Relaxed structures from a DFT study of these cases:
- interstitial Cl in Al3Nb (I4/mmm)
- Cl on Al's site in Al3Nb (I4/mmm)
- off-center Cl on Nb's site in Al3Nb (I4/mmm)

They can include metastable forms and reference structures, such as a clean host or a free molecule. Learned potentials proposed many of the starting structures, and made any amorphous part.

A periodic cell (Al192ClNb64), relaxed in r2SCAN:
257
Lattice="0 0 -17.1583 0 -15.3384 8.5792 -15.3384 0 8.5792" pbc="T T T"
Al 0 -1.938 -14.989
Al -1.937 -0.074 -14.976
Al 0 -3.847 -12.865
Al -3.851 -0.022 -12.863
Nb -1.934 -1.944 -12.844
Al 0 -0.087 -12.704
Al 0 -9.528 -10.767
Al -1.932 -7.645 -10.738
Al 0 -5.751 -10.724
Al -3.848 -5.749 -10.725
Al -5.76 -3.837 -10.722
Al -1.928 -3.844 -10.718
Al 0 -1.952 -10.688
Al -7.669 -1.92 -10.725
Al -3.847 -1.93 -10.715
Al -9.58 -0.012 -10.727
Al -5.759 -0.004 -10.721
Al -1.937 -0.019 -10.685
Nb 0 -11.269 -8.674
Nb -3.818 -11.497 -8.585
Al -1.949 -9.523 -8.602
Nb -3.851 -7.654 -8.581
Nb 0 -7.643 -8.579
Al -9.577 -5.756 -8.579
Al -5.761 -5.748 -8.579
Al -1.923 -5.748 -8.576
Nb -7.672 -3.833 -8.58
Nb -3.844 -3.837 -8.578
Nb 0 -3.836 -8.576
Al -9.588 -1.918 -8.581
Al -5.76 -1.918 -8.577
Al -1.925 -1.927 -8.567
Nb -11.52 -0.007 -8.585
Nb -3.842 -0.002 -8.574
Nb 0 -0.004 -8.572
Cl 0 -13.421 -7.797
Al -3.779 -13.421 -6.457
Al -5.737 -11.511 -6.435
Al -1.937 -11.43 -6.397
Al -7.661 -9.589 -6.436
Al -3.847 -9.564 -6.428
Al 0 -9.566 -6.409
Al -9.578 -7.67 -6.437
Al -5.759 -7.663 -6.435
Al -1.922 -7.655 -6.431
Al -11.493 -5.754 -6.436
Al -7.669 -5.752 -6.435
Al -3.845 -5.75 -6.436
Al 0 -5.751 -6.437
Al -13.416 -3.848 -6.431
Al -9.579 -3.841 -6.435
Al -5.761 -3.834 -6.437
Al -1.924 -3.841 -6.437
Al -11.491 -1.94 -6.428
Al -7.677 -1.914 -6.436
Al -3.843 -1.925 -6.439
Al 0 -1.93 -6.442
Al -13.402 -0.074 -6.397
Al -5.761 -0.002 -6.439
Al -1.924 -0.005 -6.44
Al 0 -13.421 -5.738
Nb -5.744 -13.421 -4.29
Al -7.665 -11.504 -4.292
Al -3.851 -11.482 -4.284
Nb -9.58 -9.584 -4.294
Nb -5.757 -9.581 -4.288
Nb -1.934 -9.56 -4.264
Al -11.492 -7.661 -4.299
Al -7.669 -7.668 -4.292
Al -3.847 -7.658 -4.284
Al 0 -7.657 -4.286
Nb -13.414 -5.751 -4.291
Nb -9.578 -5.752 -4.29
Nb -5.76 -5.752 -4.29
Nb -1.925 -5.752 -4.291
Al -11.492 -3.845 -4.284
Al -7.669 -3.836 -4.292
Al -3.846 -3.843 -4.299
Al 0 -3.847 -4.302
Nb -13.405 -1.944 -4.264
Nb -9.581 -1.922 -4.288
Nb -5.758 -1.92 -4.294
Nb -1.929 -1.934 -4.312
Al -11.487 -0.022 -4.284
Al -7.674 0 -4.292
Al -3.843 -0.011 -4.313
Al 0 -0.019 -4.334
Nb -1.962 -13.421 -4.219
Al 0 -11.416 -4.125
Al -11.448 -13.421 -2.22
Al -13.424 -11.431 -2.193
Al -11.487 -9.57 -2.157
Al -13.406 -7.645 -2.159
Al -1.932 -3.859 -2.159
Al 0 -1.976 -2.188
Al -3.851 -1.934 -2.157
Al -1.915 -0.073 -2.193
Al -7.671 -13.421 -2.146
Al -3.857 -13.421 -2.121
Al 0 -13.421 -2.078
Al -9.58 -11.492 -2.148
Al -5.759 -11.5 -2.142
Al -1.937 -11.485 -2.106
Al -7.669 -9.583 -2.145
Al -3.847 -9.574 -2.136
Al 0 -9.551 -2.109
Al -9.579 -7.664 -2.147
Al -5.76 -7.667 -2.143
Al -1.928 -7.659 -2.139
Al -7.669 -5.752 -2.146
Al -3.848 -5.754 -2.145
Al 0 -5.753 -2.144
Al -11.491 -5.749 -2.145
Al -13.41 -3.844 -2.139
Al -9.578 -3.837 -2.143
Al -5.76 -3.84 -2.147
Al -11.491 -1.93 -2.136
Al -7.669 -1.92 -2.145
Al -13.401 -0.019 -2.106
Al -9.579 -0.004 -2.142
Al -5.758 -0.012 -2.148
Al -13.336 -13.421 -0.414
Nb 0 -0.235 -0.095
Nb -7.678 -15.337 -0.001
Al -9.603 -13.421 -0.001
Al -5.763 -13.421 0.005
Al -1.925 -13.421 0.021
Nb -11.52 -11.497 -0.005
Nb -7.678 -11.505 -0.001
Nb -3.842 -11.502 0.005
Nb 0 -11.499 0.007
Al -9.588 -9.585 -0.002
Al -5.76 -9.586 0.002
Al -1.925 -9.577 0.012
Al -13.39 -9.523 -0.023
Nb -11.487 -7.654 -0.001
Nb -7.672 -7.67 -0.001
Nb -3.844 -7.667 0.002
Nb 0 -7.668 0.003
Al -5.761 -5.756 0
Al -1.923 -5.756 0.003
Al -13.416 -5.748 0.003
Al -9.577 -5.748 0
Nb -3.851 -3.85 -0.001
Nb 0 -3.861 0
Nb -11.494 -3.837 0.002
Nb -7.667 -3.833 -0.001
Al -1.949 -1.981 -0.023
Al -13.413 -1.927 0.012
Al -9.578 -1.918 0.002
Al -5.75 -1.918 -0.002
Nb -11.496 -0.002 0.005
Nb -3.818 -0.007 -0.005
Al -9.601 -15.331 2.144
Al -11.559 -13.421 2.122
Al -7.68 -13.421 2.142
Al -3.843 -13.421 2.14
Al 0 -13.421 2.137
Al -9.601 -11.511 2.144
Al -5.761 -11.501 2.14
Al -1.924 -11.499 2.139
Al -7.677 -9.589 2.143
Al -3.843 -9.579 2.14
Al 0 -9.574 2.137
Al -13.416 -7.655 2.149
Al -9.579 -7.663 2.144
Al -5.761 -7.67 2.142
Al -1.924 -7.663 2.143
Al -11.493 -5.75 2.143
Al -7.669 -5.752 2.144
Al -3.845 -5.754 2.143
Al 0 -5.753 2.142
Al -13.414 -3.841 2.143
Al -9.578 -3.834 2.142
Al -5.759 -3.841 2.144
Al -1.922 -3.848 2.149
Al -11.495 -1.925 2.14
Al -7.661 -1.914 2.143
Al -13.414 -0.005 2.139
Al -9.577 -0.002 2.14
Al -13.402 -11.43 2.182
Al -11.491 -9.564 2.152
Al -3.847 -1.94 2.152
Al 0 -11.485 4.245
Nb -9.594 -13.421 4.289
Nb -5.756 -13.421 4.281
Nb -1.922 -13.421 4.271
Al -11.487 -11.482 4.296
Al -7.674 -11.504 4.287
Al -3.843 -11.493 4.266
Nb -13.405 -9.56 4.315
Nb -9.581 -9.581 4.291
Nb -5.758 -9.584 4.285
Nb -1.929 -9.57 4.267
Al -11.492 -7.658 4.296
Al -7.669 -7.668 4.287
Al -3.846 -7.661 4.281
Al 0 -7.657 4.277
Nb -13.414 -5.752 4.288
Nb -9.578 -5.752 4.289
Nb -5.76 -5.752 4.289
Nb -1.925 -5.751 4.288
Al -11.492 -3.843 4.281
Al -7.669 -3.836 4.287
Al -3.847 -3.845 4.296
Nb -13.409 -1.934 4.267
Nb -9.58 -1.92 4.285
Nb -5.757 -1.922 4.291
Al -11.495 -0.011 4.266
Al -7.665 0 4.287
Nb -13.376 -13.421 4.36
Al 0 -13.421 6.315
Al -7.668 -13.421 6.433
Al -3.89 -13.421 6.359
Al -9.579 -11.5 6.437
Al -5.758 -11.492 6.431
Al -1.915 -11.431 6.386
Al -11.491 -9.574 6.443
Al -7.669 -9.583 6.434
Al -3.851 -9.57 6.423
Al -13.41 -7.659 6.44
Al -9.578 -7.667 6.436
Al -5.76 -7.664 6.432
Al -11.491 -5.754 6.434
Al -7.669 -5.752 6.433
Al -13.406 -3.859 6.42
Al -9.579 -3.84 6.432
Al -11.487 -1.934 6.423
Al -13.424 -0.073 6.386
Al -11.481 -13.421 6.458
Al -13.401 -11.485 6.473
Al -2.003 -13.421 8.165
Nb -7.661 -15.337 8.578
Al -13.413 -13.421 8.6
Al -9.576 -13.421 8.584
Al -5.735 -13.421 8.579
Nb -11.496 -11.502 8.584
Nb -7.661 -11.505 8.578
Al -13.413 -9.577 8.591
Al -9.578 -9.586 8.582
Al -5.75 -9.585 8.577
Nb -11.494 -7.667 8.581
Nb -7.667 -7.67 8.578
Al -13.416 -5.756 8.582
Nb -11.487 -3.85 8.578
Al -13.39 -1.981 8.556
Al -5.737 -15.331 10.723
Al -11.496 -13.421 10.719
Al -7.658 -13.421 10.721
Al -13.414 -11.499 10.718
Al -9.577 -11.501 10.72
Al -11.495 -9.579 10.719
Al -13.414 -7.663 10.722
Nb -13.417 -13.421 12.85
Al -11.495 -11.493 12.845
Nb -13.409 -9.57 12.847
Nb -9.582 -13.421 12.86

A periodic cell (Al192ClNb64), relaxed in r2SCAN:
257
Lattice="0 0 -17.1583 0 -15.3384 8.5792 -15.3384 0 8.5792" pbc="T T T"
Al -0.017 -1.916 -14.961
Al 0 -7.678 -12.862
Al -3.843 -3.841 -12.855
Nb -1.927 -1.919 -12.86
Al -0.005 -3.841 -12.848
Al -1.918 -7.676 -10.725
Al -3.838 -5.757 -10.725
Al -0.003 -5.76 -10.727
Al -5.755 -3.837 -10.724
Al -1.922 -3.84 -10.726
Al -7.675 -1.919 -10.714
Al -3.839 -1.919 -10.724
Al -0.003 -1.919 -10.727
Al -5.755 0 -10.722
Nb -3.846 -11.493 -8.576
Nb -0.009 -11.49 -8.567
Al -5.755 -9.584 -8.577
Al -1.923 -9.582 -8.574
Nb -3.838 -7.671 -8.581
Nb -0.001 -7.673 -8.583
Al -9.579 -5.759 -8.565
Al -5.75 -5.757 -8.579
Al -1.922 -5.76 -8.589
Nb -7.661 -3.842 -8.575
Nb -3.837 -3.839 -8.584
Nb -0.011 -3.849 -8.611
Al -5.749 -1.919 -8.582
Al -1.921 -1.92 -8.593
Nb -3.836 0.001 -8.582
Nb -0.045 -15.293 -8.512
Al -1.94 -13.399 -8.534
Al -9.557 -1.916 -8.505
Al -13.414 -1.924 -8.348
Al -0.007 -5.758 -6.451
Al -1.92 -3.845 -6.453
Al -0.001 -1.93 -6.504
Al -1.931 -15.309 -6.404
Al -3.85 -13.411 -6.423
Al -0.029 -13.407 -6.404
Al -5.755 -11.497 -6.434
Al -1.927 -11.488 -6.423
Al -7.667 -9.585 -6.437
Al -3.841 -9.583 -6.434
Al -0.006 -9.581 -6.434
Al -9.582 -7.675 -6.434
Al -5.753 -7.671 -6.437
Al -1.921 -7.672 -6.439
Al -11.495 -5.764 -6.426
Al -7.664 -5.757 -6.434
Al -3.839 -5.758 -6.443
Al -13.424 -3.86 -6.401
Al -9.574 -3.843 -6.426
Al -5.75 -3.839 -6.438
Al -11.479 -1.914 -6.401
Al -7.653 -1.918 -6.424
Al -3.833 -1.92 -6.443
Al -5.747 0.001 -6.435
Al -3.843 -15.334 -4.276
Al -0.007 -15.331 -4.259
Nb -9.569 -13.411 -4.297
Nb -5.754 -13.416 -4.288
Nb -1.927 -13.411 -4.279
Al -7.662 -11.497 -4.298
Al -3.84 -11.498 -4.285
Al -0.005 -11.496 -4.276
Nb -9.581 -9.585 -4.292
Nb -5.754 -9.584 -4.29
Nb -1.922 -9.585 -4.288
Al -11.502 -7.676 -4.283
Al -7.669 -7.669 -4.294
Al -3.842 -7.677 -4.298
Al -0.002 -7.674 -4.294
Nb -13.419 -5.758 -4.291
Nb -9.584 -5.754 -4.295
Nb -5.754 -5.758 -4.292
Nb -1.928 -5.77 -4.297
Al -11.499 -3.839 -4.275
Al -7.662 -3.837 -4.283
Al -3.84 -3.844 -4.312
Al -0.016 -3.84 -4.295
Nb -13.42 -1.918 -4.292
Nb -9.58 -1.919 -4.291
Nb -5.74 -1.919 -4.287
Nb -1.925 -1.921 -4.301
Al -7.661 0 -4.282
Al -11.354 -13.327 -2.154
Al -2.011 -3.984 -2.154
Al -9.551 -15.308 -2.146
Al -1.924 -15.335 -2.145
Al -7.656 -13.408 -2.142
Al -3.839 -13.416 -2.144
Al -0.003 -13.414 -2.145
Al -13.418 -11.54 -2.123
Al -9.539 -11.457 -2.144
Al -5.751 -11.498 -2.144
Al -1.922 -11.499 -2.144
Al -15.333 -9.596 -2.144
Al -11.506 -9.596 -2.146
Al -7.657 -9.575 -2.145
Al -3.84 -9.588 -2.144
Al 0 -9.583 -2.143
Al -13.42 -7.677 -2.146
Al -9.585 -7.674 -2.147
Al -5.764 -7.681 -2.145
Al -1.93 -7.683 -2.142
Al -11.5 -5.757 -2.149
Al -7.665 -5.753 -2.147
Al -3.882 -5.799 -2.144
Al -0.03 -5.787 -2.146
Al -13.42 -3.839 -2.15
Al -9.581 -3.839 -2.149
Al -5.743 -3.832 -2.146
Al -11.499 -1.919 -2.15
Al -7.662 -1.919 -2.146
Al -3.798 -1.921 -2.123
Al -5.742 -0.005 -2.144
Al -0.521 -1.994 -1.973
Nb -11.478 -15.309 0.017
Nb -7.658 -15.334 0.005
Nb -0.01 -15.329 -0.03
Al -9.564 -13.406 0.038
Al -5.748 -13.417 0.002
Al -1.923 -13.415 -0.009
Nb -11.49 -11.493 0.01
Nb -7.66 -11.495 0.003
Nb -3.837 -11.501 0
Nb -0.001 -11.502 -0.003
Al -13.42 -9.586 -0.002
Al -9.58 -9.58 0.009
Al -5.752 -9.587 0.006
Al -1.921 -9.591 0.002
Nb -11.501 -7.672 -0.004
Nb -7.667 -7.671 -0.001
Nb -3.843 -7.679 0.003
Nb -0.005 -7.681 0.005
Al -13.42 -5.758 -0.011
Al -9.58 -5.758 -0.011
Al -5.758 -5.758 0.009
Al -1.933 -5.775 0.038
Nb -0.029 -3.861 0.017
Nb -11.491 -3.848 -0.029
Nb -7.666 -3.837 -0.004
Nb -3.846 -3.849 0.01
Al -13.419 -1.919 -0.008
Al -9.58 -1.919 -0.011
Al -5.752 -1.919 -0.002
Nb -7.665 0.001 -0.004
Al -13.427 -13.375 0.225
Al -1.963 -1.912 0.225
Al -1.925 -15.334 2.118
Al -3.838 -13.417 2.14
Al -0.005 -13.413 2.118
Al -5.751 -11.5 2.146
Al -1.921 -11.5 2.14
Al -11.496 -9.582 2.145
Al -7.665 -9.584 2.147
Al -3.838 -9.587 2.146
Al -0.001 -9.591 2.144
Al -13.421 -7.667 2.141
Al -9.582 -7.67 2.142
Al -5.754 -7.674 2.147
Al -11.495 -5.76 2.13
Al -7.669 -5.756 2.142
Al -13.419 -3.87 2.085
Al -9.578 -3.843 2.13
Al -5.757 -3.842 2.145
Al -11.469 -1.92 2.085
Al -7.671 -1.918 2.141
Al -13.408 0.001 2.076
Al -13.422 -15.321 2.197
Al -9.57 -15.328 2.156
Al -11.479 -13.405 2.173
Al -7.657 -13.416 2.152
Al -13.422 -11.472 2.18
Al -9.576 -11.491 2.152
Al -1.922 -7.682 2.152
Al -3.847 -5.762 2.152
Al -0.01 -5.768 2.156
Al -1.933 -3.859 2.173
Al -3.867 -1.916 2.18
Nb -13.39 -1.948 3.992
Al -0.016 -15.323 4.194
Al -11.497 -15.333 4.311
Al -3.836 -15.334 4.284
Nb -13.419 -13.412 4.299
Nb -9.579 -13.417 4.291
Nb -5.751 -13.419 4.29
Nb -1.931 -13.408 4.28
Al -11.497 -11.496 4.303
Al -7.666 -11.501 4.291
Al -3.84 -11.499 4.282
Al -0.004 -11.503 4.284
Nb -13.42 -9.581 4.294
Nb -9.582 -9.584 4.29
Nb -5.753 -9.586 4.29
Nb -1.92 -9.587 4.29
Al -11.501 -7.672 4.281
Al -7.666 -7.672 4.286
Al -3.837 -7.673 4.291
Nb -13.423 -5.757 4.29
Nb -9.58 -5.758 4.285
Nb -5.754 -5.757 4.29
Nb -1.922 -5.759 4.291
Al -11.497 -3.841 4.279
Al -7.667 -3.838 4.281
Nb -9.582 -1.915 4.29
Nb -5.757 -1.918 4.294
Cl -13.741 -1.597 6.247
Al -13.419 -15.335 6.431
Al -9.579 -15.336 6.431
Al -1.962 -15.251 6.433
Al -11.498 -13.416 6.433
Al -7.662 -13.421 6.433
Al -3.861 -13.396 6.438
Al -0.087 -13.376 6.433
Al -13.42 -11.499 6.435
Al -9.581 -11.501 6.434
Al -5.758 -11.495 6.435
Al -1.942 -11.478 6.438
Al -11.502 -9.584 6.435
Al -7.665 -9.588 6.434
Al -3.844 -9.58 6.435
Al -13.42 -7.663 6.444
Al -9.57 -7.685 6.434
Al -5.751 -7.673 6.434
Al -11.456 -5.797 6.429
Al -7.654 -5.768 6.434
Al -9.541 -3.882 6.429
Al -13.392 -4.047 6.503
Al -11.292 -1.946 6.503
Nb -11.49 -15.327 8.547
Nb -3.848 -15.329 8.591
Al -13.418 -13.417 8.566
Al -9.578 -13.416 8.57
Al -5.757 -13.416 8.584
Nb -11.499 -11.501 8.574
Nb -7.667 -11.5 8.577
Al -13.42 -9.59 8.577
Al -9.582 -9.588 8.58
Nb -11.497 -7.677 8.583
Nb -7.667 -7.672 8.579
Nb -11.503 -3.836 8.561
Al -13.422 -5.782 8.653
Al -9.58 -15.331 10.707
Al -5.757 -15.332 10.725
Al -11.494 -13.418 10.706
Al -7.666 -13.417 10.719
Al -13.418 -11.505 10.715
Al -9.581 -11.5 10.716
Al -11.499 -9.588 10.721
Al -13.42 -7.685 10.735
Al -11.494 -11.498 12.846
Al -11.498 -15.322 12.863
Al -7.665 -15.336 12.865
Nb -13.417 -13.413 12.857
Nb -13.419 -9.598 12.871
Al -13.345 -14.818 15.186

A periodic cell (Al192ClNb64), relaxed in r2SCAN:
257
Lattice="0 0 -17.1583 0 -15.3384 8.5792 -15.3384 0 8.5792" pbc="T T T"
Nb 0 0 -16.743
Al 0 -1.945 -14.918
Al -1.945 0 -14.918
Al 0 -7.668 -12.868
Al -3.844 -3.844 -12.856
Al -7.668 0 -12.868
Al 0 0 -12.862
Al 0 -3.842 -12.849
Nb -1.936 -1.936 -12.824
Al -3.842 0 -12.849
Al 0 -9.613 -10.745
Al -1.916 -7.678 -10.725
Al -3.839 -5.759 -10.722
Al 0 -5.761 -10.723
Al -5.759 -3.839 -10.722
Al -1.923 -3.843 -10.72
Al -7.678 -1.916 -10.725
Al -3.843 -1.923 -10.72
Al 0 -1.923 -10.717
Al -9.613 0 -10.745
Al -5.761 0 -10.723
Al -1.923 0 -10.717
Nb -3.843 -11.495 -8.575
Nb 0 -11.515 -8.584
Al -5.756 -9.583 -8.574
Al -1.919 -9.59 -8.571
Nb -3.838 -7.673 -8.58
Nb 0 -7.682 -8.583
Al -9.583 -5.756 -8.574
Al -5.756 -5.756 -8.58
Al -1.921 -5.763 -8.591
Nb -11.495 -3.843 -8.575
Nb -7.673 -3.838 -8.58
Nb -3.842 -3.842 -8.58
Nb 0 -3.845 -8.583
Al -9.59 -1.919 -8.571
Al -5.763 -1.921 -8.591
Al -1.925 -1.925 -8.604
Nb -11.515 0 -8.584
Nb -7.682 0 -8.583
Nb -3.845 0 -8.583
Nb 0 0 -8.58
Al -1.923 -13.415 -8.538
Al -13.415 -1.923 -8.538
Al 0 -5.779 -6.46
Al -1.936 -3.852 -6.458
Al -3.852 -1.936 -6.458
Al 0 -1.941 -6.487
Al -5.779 0 -6.46
Al -1.941 0 -6.487
Al -3.841 -13.412 -6.412
Al -5.754 -11.5 -6.43
Al -1.927 -11.498 -6.412
Al -7.667 -9.582 -6.436
Al -3.839 -9.584 -6.43
Al 0 -9.593 -6.428
Al -9.582 -7.667 -6.436
Al -5.756 -7.671 -6.436
Al -1.922 -7.675 -6.435
Al -11.5 -5.754 -6.43
Al -7.671 -5.756 -6.436
Al -3.843 -5.764 -6.441
Al -13.412 -3.841 -6.412
Al -9.584 -3.839 -6.43
Al -5.764 -3.843 -6.441
Al -11.498 -1.927 -6.412
Al -7.675 -1.922 -6.435
Al -9.593 0 -6.428
Al 0 -13.394 -6.339
Al -13.394 0 -6.339
Al 0 0 -4.555
Al 0 -3.877 -4.449
Al -3.877 0 -4.449
Nb -5.756 -13.419 -4.285
Al -7.665 -11.498 -4.294
Al -3.844 -11.495 -4.277
Al 0 -11.496 -4.27
Nb -9.579 -9.579 -4.293
Nb -5.755 -9.583 -4.289
Nb -1.92 -9.583 -4.285
Al -11.498 -7.665 -4.294
Al -7.669 -7.669 -4.293
Al -3.84 -7.673 -4.294
Al 0 -7.671 -4.289
Nb -13.419 -5.756 -4.285
Nb -9.583 -5.755 -4.289
Nb -5.759 -5.759 -4.293
Nb -1.926 -5.763 -4.299
Al -3.851 -3.851 -4.321
Al -11.495 -3.844 -4.277
Al -7.673 -3.84 -4.294
Nb -9.583 -1.92 -4.285
Nb -5.763 -1.926 -4.299
Nb -1.939 -1.939 -4.319
Al -11.496 0 -4.27
Al -7.671 0 -4.289
Nb -1.936 -13.403 -4.245
Nb -13.403 -1.936 -4.245
Al 0 -2.259 -2.304
Al -2.259 0 -2.304
Al 0 -5.726 -2.165
Al -5.726 0 -2.165
Al -7.678 -13.423 -2.146
Al -3.843 -13.415 -2.14
Al 0 -13.415 -2.138
Al -11.457 -13.349 -2.144
Al -13.349 -11.457 -2.144
Al -9.565 -11.482 -2.148
Al -5.759 -11.5 -2.143
Al -1.923 -11.495 -2.14
Al -11.482 -9.565 -2.148
Al -7.666 -9.58 -2.145
Al -3.839 -9.58 -2.143
Al 0 -9.578 -2.143
Al -13.423 -7.678 -2.146
Al -9.58 -7.666 -2.145
Al -5.759 -7.673 -2.145
Al -1.916 -7.661 -2.146
Al -11.5 -5.759 -2.143
Al -7.673 -5.759 -2.145
Al -3.857 -5.774 -2.148
Al -5.774 -3.857 -2.148
Al -1.989 -3.881 -2.144
Al -13.415 -3.843 -2.14
Al -9.58 -3.839 -2.143
Al -3.881 -1.989 -2.144
Al -11.495 -1.923 -2.14
Al -7.661 -1.916 -2.146
Al -13.415 0 -2.138
Al -9.578 0 -2.143
Cl 0 0 -1.859
Al -13.415 -13.415 0.041
Al -9.59 -13.419 0.008
Al -5.763 -13.417 -0.011
Al -1.925 -13.414 -0.025
Nb -11.495 -11.495 0.005
Nb -7.673 -11.5 -0.001
Nb -3.842 -11.496 -0.001
Nb 0 -11.493 -0.004
Al -13.419 -9.59 0.008
Al -9.583 -9.583 0.005
Al -5.756 -9.582 -0.001
Al -1.921 -9.575 -0.011
Nb -11.5 -7.673 -0.001
Nb -7.669 -7.669 0
Nb -3.838 -7.666 -0.001
Nb 0 -7.656 -0.004
Al -13.417 -5.763 -0.011
Al -9.582 -5.756 -0.001
Al -5.756 -5.756 0.005
Al -1.919 -5.749 0.008
Nb -11.496 -3.842 -0.001
Nb -7.666 -3.838 -0.001
Nb -3.843 -3.843 0.005
Nb 0 -3.823 -0.005
Al -13.414 -1.925 -0.025
Al -9.575 -1.921 -0.011
Al -5.749 -1.919 0.008
Al -1.923 -1.923 0.041
Nb -11.493 0 -0.004
Nb -7.656 0 -0.004
Nb -3.823 0 -0.005
Al -7.675 -13.416 2.145
Al -3.852 -13.402 2.121
Al 0 -13.397 2.092
Al -9.584 -11.5 2.149
Al -5.764 -11.496 2.138
Al -1.936 -11.486 2.121
Al -11.5 -9.584 2.149
Al -7.671 -9.582 2.144
Al -3.843 -9.574 2.138
Al 0 -9.56 2.119
Al -13.416 -7.675 2.145
Al -9.582 -7.671 2.144
Al -5.756 -7.667 2.144
Al -1.922 -7.663 2.145
Al -11.496 -5.764 2.138
Al -7.667 -5.756 2.144
Al -3.839 -5.754 2.149
Al -13.402 -3.852 2.121
Al -9.574 -3.843 2.138
Al -5.754 -3.839 2.149
Al -11.486 -1.936 2.121
Al -7.663 -1.922 2.145
Al -13.397 0 2.092
Al -9.56 0 2.119
Al -11.498 -13.412 2.167
Al -13.412 -11.498 2.167
Al 0 -5.746 2.151
Al -1.927 -3.841 2.167
Al -3.841 -1.927 2.167
Al -5.746 0 2.151
Al 0 -11.461 4.13
Al -11.461 0 4.13
Nb -13.403 -13.403 4.334
Nb -9.583 -13.419 4.294
Nb -5.763 -13.412 4.28
Nb -1.939 -13.399 4.26
Al -11.495 -11.495 4.302
Al -7.673 -11.498 4.285
Al -3.851 -11.488 4.258
Nb -13.419 -9.583 4.294
Nb -9.583 -9.583 4.291
Nb -5.759 -9.579 4.286
Nb -1.926 -9.576 4.28
Al -11.498 -7.673 4.285
Al -7.669 -7.669 4.286
Al -3.84 -7.665 4.285
Nb -13.412 -5.763 4.28
Nb -9.579 -5.759 4.286
Nb -5.755 -5.755 4.291
Nb -1.92 -5.756 4.294
Al -11.488 -3.851 4.258
Al -7.665 -3.84 4.285
Nb -13.399 -1.939 4.26
Nb -9.576 -1.926 4.28
Nb -5.756 -1.92 4.294
Al 0 -13.08 6.275
Al -13.08 0 6.275
Al -11.495 -13.415 6.439
Al -7.661 -13.423 6.433
Al -3.881 -13.349 6.436
Al -13.415 -11.495 6.439
Al -9.58 -11.5 6.436
Al -5.774 -11.482 6.431
Al -1.989 -11.457 6.436
Al -11.5 -9.58 6.436
Al -7.673 -9.58 6.434
Al -3.857 -9.565 6.431
Al -13.423 -7.661 6.433
Al -9.58 -7.673 6.434
Al -5.759 -7.666 6.434
Al -11.482 -5.774 6.431
Al -7.666 -5.759 6.434
Al -13.349 -3.881 6.436
Al -9.565 -3.857 6.431
Al -11.457 -1.989 6.436
Al -13.414 -13.414 8.554
Al -9.575 -13.417 8.568
Al -5.749 -13.419 8.588
Nb -11.496 -11.496 8.579
Nb -7.666 -11.5 8.578
Al -13.417 -9.575 8.568
Al -9.582 -9.582 8.578
Nb -11.5 -7.666 8.578
Nb -7.669 -7.669 8.579
Al -13.419 -5.749 8.588
Al -11.486 -13.402 10.7
Al -7.663 -13.416 10.724
Al -13.402 -11.486 10.7
Al -9.574 -11.496 10.717
Al -11.496 -9.574 10.717
Al -13.416 -7.663 10.724
Nb -13.399 -13.399 12.839
Al -11.488 -11.488 12.837
Nb -9.576 -13.412 12.859
Nb -13.412 -9.576 12.859
